Relaxed structures: Fddd TiSi2(010) on P63/mmc AuSn(0001)

3 cells of TiSi2(010) on 4 of AuSn(0001), with [301] along [11-20]; the film is strained by +4.8% and +1.9% in the plane and −0.6% along its normal. The learned potential PET-MAD placed the film on the substrate, for up to three pairs of terminations. DFT then relaxed up to 6 Å on each side of the interface, with the rest of the substrate held and the rest of the film rigid, and the same atoms of each slab alone.

The interface (20 Au, 36 Si, 20 Sn and 18 Ti atoms), relaxed in r2SCAN+rVV10:
94
Lattice="8.6686 0 0 -4.3343 7.5072 0 0 0 38.4" pbc="T T F"
Sn 2.16 1.251 6.866
Sn 6.495 1.251 6.866
Sn -0.007 5.005 6.866
Sn 4.328 5.005 6.866
Au 4.328 0 8.052
Au 8.662 0 8.052
Au 2.161 3.754 8.052
Au 6.495 3.754 8.052
Sn -0.003 2.502 9.5
Sn 4.331 2.502 9.5
Sn -2.17 6.256 9.5
Sn 2.164 6.256 9.5
Au 4.332 0 10.929
Au 8.666 0 10.929
Au 2.165 3.753 10.929
Au 6.499 3.753 10.929
Sn 2.167 1.251 12.338
Sn 6.501 1.251 12.338
Sn 0 5.005 12.338
Sn 4.334 5.005 12.338
Au 0 0 13.734
Au 4.334 0 13.734
Au -2.167 3.754 13.734
Au 2.167 3.754 13.734
Sn 4.333 2.446 15.045
Sn -0.002 2.562 15.069
Sn -2.239 6.159 15.128
Sn 2.117 6.275 15.116
Au 8.524 0.14 16.486
Au 2.344 3.876 16.508
Au 6.472 3.281 16.653
Au -0.066 6.88 16.75
Sn 2.31 1.255 17.44
Sn 4.662 5.166 17.728
Sn 6.282 0.692 18.084
Sn -0.036 4.344 18.058
Au 0.247 0.351 19.219
Au 5.113 2.809 19.277
Au 2.481 4.147 19.298
Au -1.531 6.466 19.272
Si 2.688 1.651 20.18
Si -1.634 4.125 20.334
Si 2.538 6.448 20.29
Ti 4.815 0.373 20.928
Ti 4.816 5.34 20.912
Ti 0.503 2.855 20.951
Si 0.434 0.346 21.683
Si 0.467 5.367 21.689
Si 4.835 2.864 21.772
Si 2.641 4.123 22.101
Si -1.704 6.603 22.075
Si 6.988 1.617 22.177
Ti 2.638 1.608 22.889
Ti 2.638 6.615 22.942
Ti -1.692 4.117 22.974
Si 4.8 0.364 23.66
Si 0.487 2.862 23.672
Si 4.804 5.372 23.656
Si 0.475 0.359 24.311
Si 4.796 2.871 24.329
Si 0.478 5.371 24.265
Ti 6.974 1.618 24.938
Ti -1.698 6.619 24.946
Ti 2.635 4.119 24.965
Si 2.644 1.615 25.709
Si -1.691 4.117 25.709
Si 2.644 6.62 25.709
Si 4.811 0.363 26.335
Si 0.477 2.865 26.335
Si 4.811 5.368 26.335
Ti 0.475 0.367 27.061
Ti 4.809 2.869 27.061
Ti 0.475 5.372 27.061
Si 6.978 1.615 27.73
Si 2.644 4.117 27.73
Si -1.69 6.62 27.73
Si 2.629 1.605 28.297
Si -1.705 4.107 28.297
Si 2.629 6.609 28.297
Ti 4.811 0.383 29.055
Ti 0.476 2.885 29.055
Ti 4.811 5.388 29.055
Si 0.492 0.356 29.885
Si 4.826 2.859 29.885
Si 0.492 5.361 29.885
Si 6.901 1.601 30.231
Si 2.566 4.104 30.231
Si -1.768 6.606 30.231
Ti 2.668 1.575 30.994
Ti -1.666 4.077 30.994
Ti 2.668 6.58 30.994
Si 0.15 2.149 31.588
Si 4.484 4.652 31.588
Si 0.15 7.154 31.588

The strained slab of Fddd TiSi2(010) alone (36 Si and 18 Ti atoms), relaxed in r2SCAN+rVV10:
54
Lattice="8.6686 0 0 -4.3343 7.5072 0 0 0 25.6" pbc="T T F"
Si 2.522 1.141 7.188
Si -1.815 3.64 7.188
Si 2.523 6.148 7.188
Ti 4.845 0.252 7.755
Ti 0.51 2.754 7.755
Ti 4.844 5.256 7.755
Si 0.373 0.256 8.309
Si 4.707 2.758 8.311
Si 0.373 5.261 8.309
Si 6.963 1.6 8.845
Si 2.628 4.103 8.844
Si -1.706 6.606 8.845
Ti 2.639 1.582 9.778
Ti -1.695 4.085 9.777
Ti 2.639 6.587 9.778
Si 4.786 0.296 10.451
Si 0.451 2.799 10.451
Si 4.786 5.301 10.451
Si 0.454 0.311 11.011
Si 4.788 2.813 11.011
Si 0.453 5.316 11.011
Ti 6.956 1.571 11.676
Ti 2.621 4.073 11.676
Ti -1.713 6.575 11.676
Si 2.627 1.567 12.486
Si -1.708 4.069 12.486
Si 2.626 6.572 12.486
Si 4.794 0.315 13.112
Si 0.459 2.817 13.112
Si 4.794 5.32 13.112
Ti 0.458 0.319 13.839
Ti 4.792 2.821 13.839
Ti 0.458 5.324 13.839
Si 6.961 1.567 14.508
Si 2.627 4.069 14.508
Si -1.708 6.572 14.508
Si 2.612 1.556 15.074
Si -1.722 4.059 15.074
Si 2.612 6.561 15.074
Ti 4.793 0.335 15.832
Ti 0.459 2.837 15.832
Ti 4.793 5.34 15.832
Si 0.475 0.308 16.662
Si 4.809 2.811 16.662
Si 0.475 5.313 16.662
Si 6.883 1.553 17.009
Si 2.549 4.056 17.009
Si -1.785 6.558 17.009
Ti 2.651 1.527 17.771
Ti -1.683 4.029 17.771
Ti 2.651 6.532 17.771
Si 0.132 2.101 18.365
Si 4.467 4.604 18.365
Si 0.132 7.106 18.365

The interface (20 Au, 36 Si, 20 Sn and 18 Ti atoms), relaxed in r2SCAN+rVV10:
94
Lattice="8.6686 0 0 -4.3343 7.5072 0 0 0 38.4" pbc="T T F"
Au 2.161 3.743 6.588
Au 6.495 3.743 6.588
Au -0.006 7.496 6.588
Au 4.328 7.496 6.588
Sn 2.162 1.244 7.759
Sn 6.497 1.244 7.759
Sn -0.005 4.998 7.759
Sn 4.33 4.998 7.759
Au 0.003 0.003 9.397
Au 4.337 0.003 9.397
Au -2.165 3.757 9.397
Au 2.17 3.757 9.397
Sn 0.002 2.504 10.756
Sn 4.337 2.504 10.756
Sn -2.165 6.258 10.756
Sn 2.169 6.258 10.756
Au 0 0 12.196
Au 4.334 0 12.196
Au -2.167 3.754 12.196
Au 2.167 3.754 12.196
Sn 2.167 1.251 13.592
Sn 6.501 1.251 13.592
Sn 0 5.005 13.592
Sn 4.334 5.005 13.592
Au -2.103 3.748 14.979
Au 2.159 3.808 15.037
Au -0.012 7.482 15.048
Au 4.25 7.473 15.027
Sn 0.059 2.448 16.149
Sn 4.227 2.514 16.238
Sn -2.389 6.245 16.343
Sn 2.127 6.282 16.28
Au 6.269 3.631 17.746
Au 3.823 0.062 17.893
Au 2.402 5.15 18.743
Au 0.202 2.082 18.807
Sn 6.225 0.963 18.936
Sn 2.995 2.372 19.147
Sn -0.378 4.926 19.099
Sn 5.093 5.851 19.169
Si 5.544 3.327 20.478
Si 1.113 0.685 20.595
Si 1.545 6.382 20.737
Ti -0.961 7.057 21.071
Ti -1.022 2.03 21.304
Ti 3.407 4.517 21.262
Si -0.954 4.557 21.84
Si 3.333 2.009 21.969
Si 3.487 7.038 22.027
Si 1.181 3.292 22.439
Si 5.488 0.781 22.453
Si -3.076 5.781 22.46
Ti 1.183 0.795 23.229
Ti 5.521 3.28 23.179
Ti 1.2 5.769 23.248
Si -0.97 7.042 23.908
Si -0.986 2.054 23.994
Si 3.384 4.543 23.976
Si -0.975 4.546 24.546
Si 3.357 2.03 24.562
Si 3.363 7.044 24.567
Ti 5.522 0.777 25.213
Ti 1.189 3.288 25.205
Ti -3.136 5.786 25.23
Si 1.199 0.78 25.986
Si 5.533 3.283 25.986
Si 1.199 5.785 25.986
Si -0.968 2.031 26.612
Si 3.366 4.533 26.612
Si -0.968 7.036 26.612
Ti 3.364 2.034 27.339
Ti -0.97 4.537 27.339
Ti 3.364 7.039 27.339
Si 5.534 0.78 28.008
Si 1.199 3.283 28.008
Si -3.135 5.785 28.008
Si 1.185 0.77 28.574
Si 5.519 3.272 28.574
Si 1.185 5.775 28.574
Ti -0.968 2.051 29.332
Ti 3.366 4.553 29.332
Ti -0.968 7.056 29.332
Si 3.381 2.024 30.162
Si -0.953 4.527 30.162
Si 3.381 7.029 30.162
Si 5.456 0.766 30.509
Si 1.122 3.269 30.509
Si -3.213 5.771 30.509
Ti 1.224 0.74 31.271
Ti 5.558 3.243 31.271
Ti 1.224 5.745 31.271
Si 7.373 1.315 31.865
Si 3.039 3.817 31.865
Si -1.295 6.319 31.865
